Relaxed crystal structures

KEuTa2O6 (Fm-3m), relaxed in r2SCAN:
{"group": "Fm-3m", "cell": {"a": 8.014}, "sites": [["K", "4a", 0, 0, 0], ["Eu", "4b", 0.5, 0.5, 0.5], ["Ta", "8c", 0.25, 0.25, 0.25], ["O", "24d", 0, 0.25, 0.25]]}

LaEuAl2O6 (Fm-3m), relaxed in r2SCAN:
{"group": "Fm-3m", "cell": {"a": 7.517}, "sites": [["La", "4a", 0, 0, 0], ["Eu", "4b", 0.5, 0.5, 0.5], ["Al", "8c", 0.25, 0.25, 0.25], ["O", "24d", 0, 0.25, 0.25]]}

SrEuNb2O6 (Fm-3m), relaxed in r2SCAN:
{"group": "Fm-3m", "cell": {"a": 8.07}, "sites": [["Sr", "4a", 0, 0, 0], ["Eu", "4b", 0.5, 0.5, 0.5], ["Nb", "8c", 0.25, 0.25, 0.25], ["O", "24d", 0, 0.25, 0.25]]}

NaEuW2O6 (Fm-3m), relaxed in r2SCAN:
{"group": "Fm-3m", "cell": {"a": 7.855}, "sites": [["Na", "4a", 0, 0, 0], ["Eu", "4b", 0.5, 0.5, 0.5], ["W", "8c", 0.25, 0.25, 0.25], ["O", "24d", 0, 0.25, 0.25]]}

CaEuSi2O6 (Fm-3m), relaxed in r2SCAN:
{"group": "Fm-3m", "cell": {"a": 7.254}, "sites": [["Ca", "4a", 0, 0, 0], ["Eu", "4b", 0.5, 0.5, 0.5], ["Si", "8c", 0.25, 0.25, 0.25], ["O", "24d", 0, 0.25, 0.25]]}

SrCaSi2O6 (Fm-3m), no spin, relaxed in r2SCAN:
{"group": "Fm-3m", "cell": {"a": 7.232}, "sites": [["Ca", "4a", 0, 0, 0], ["Sr", "4b", 0.5, 0.5, 0.5], ["Si", "8c", 0.25, 0.25, 0.25], ["O", "24d", 0, 0.25, 0.25]]}

EuYAl2O6 (Pmn21), relaxed in r2SCAN:
{"group": "Pmn2_1", "cell": {"a": 7.432, "b": 5.299, "c": 5.227}, "sites": [["Y", "2a", 0, 0.7975, 0.989], ["Eu", "2a", 0, 0.2822, 0.5033], ["Al", "4b", 0.2493, 0.747, 0.4985], ["O", "2a", 0, 0.2315, 0.0651], ["O", "2a", 0, 0.7373, 0.4209], ["O", "4b", 0.2141, 0.0375, 0.7119], ["O", "4b", 0.2106, 0.5446, 0.7935]]}

EuYB2O6 (Fm-3m), relaxed in r2SCAN:
{"group": "Fm-3m", "cell": {"a": 6.97}, "sites": [["Y", "4a", 0, 0, 0], ["Eu", "4b", 0.5, 0.5, 0.5], ["B", "8c", 0.25, 0.25, 0.25], ["O", "24d", 0, 0.25, 0.25]]}

EuTa2NbO6 (Immm), relaxed in r2SCAN:
{"group": "Immm", "cell": {"a": 7.163, "b": 10.439, "c": 6.659}, "sites": [["Nb", "4i", 0, 0, 0.1858], ["Eu", "4j", 0.5, 0, 0.2514], ["Ta", "8n", 0.2284, 0.2184, 0], ["O", "16o", 0.1969, 0.1383, 0.277], ["O", "4g", 0, 0.3269, 0], ["O", "4h", 0, 0.3289, 0.5]]}

LaEuCo2O6 (Pmn21), relaxed in r2SCAN:
{"group": "Pmn2_1", "cell": {"a": 7.619, "b": 5.335, "c": 5.346}, "sites": [["La", "2a", 0, 0.7738, 0.994], ["Eu", "2a", 0, 0.2852, 0.5008], ["Co", "4b", 0.2503, 0.7528, 0.4968], ["O", "2a", 0, 0.244, 0.065], ["O", "2a", 0, 0.7387, 0.4447], ["O", "4b", 0.2134, 0.0419, 0.7054], ["O", "4b", 0.2235, 0.5357, 0.7835]]}
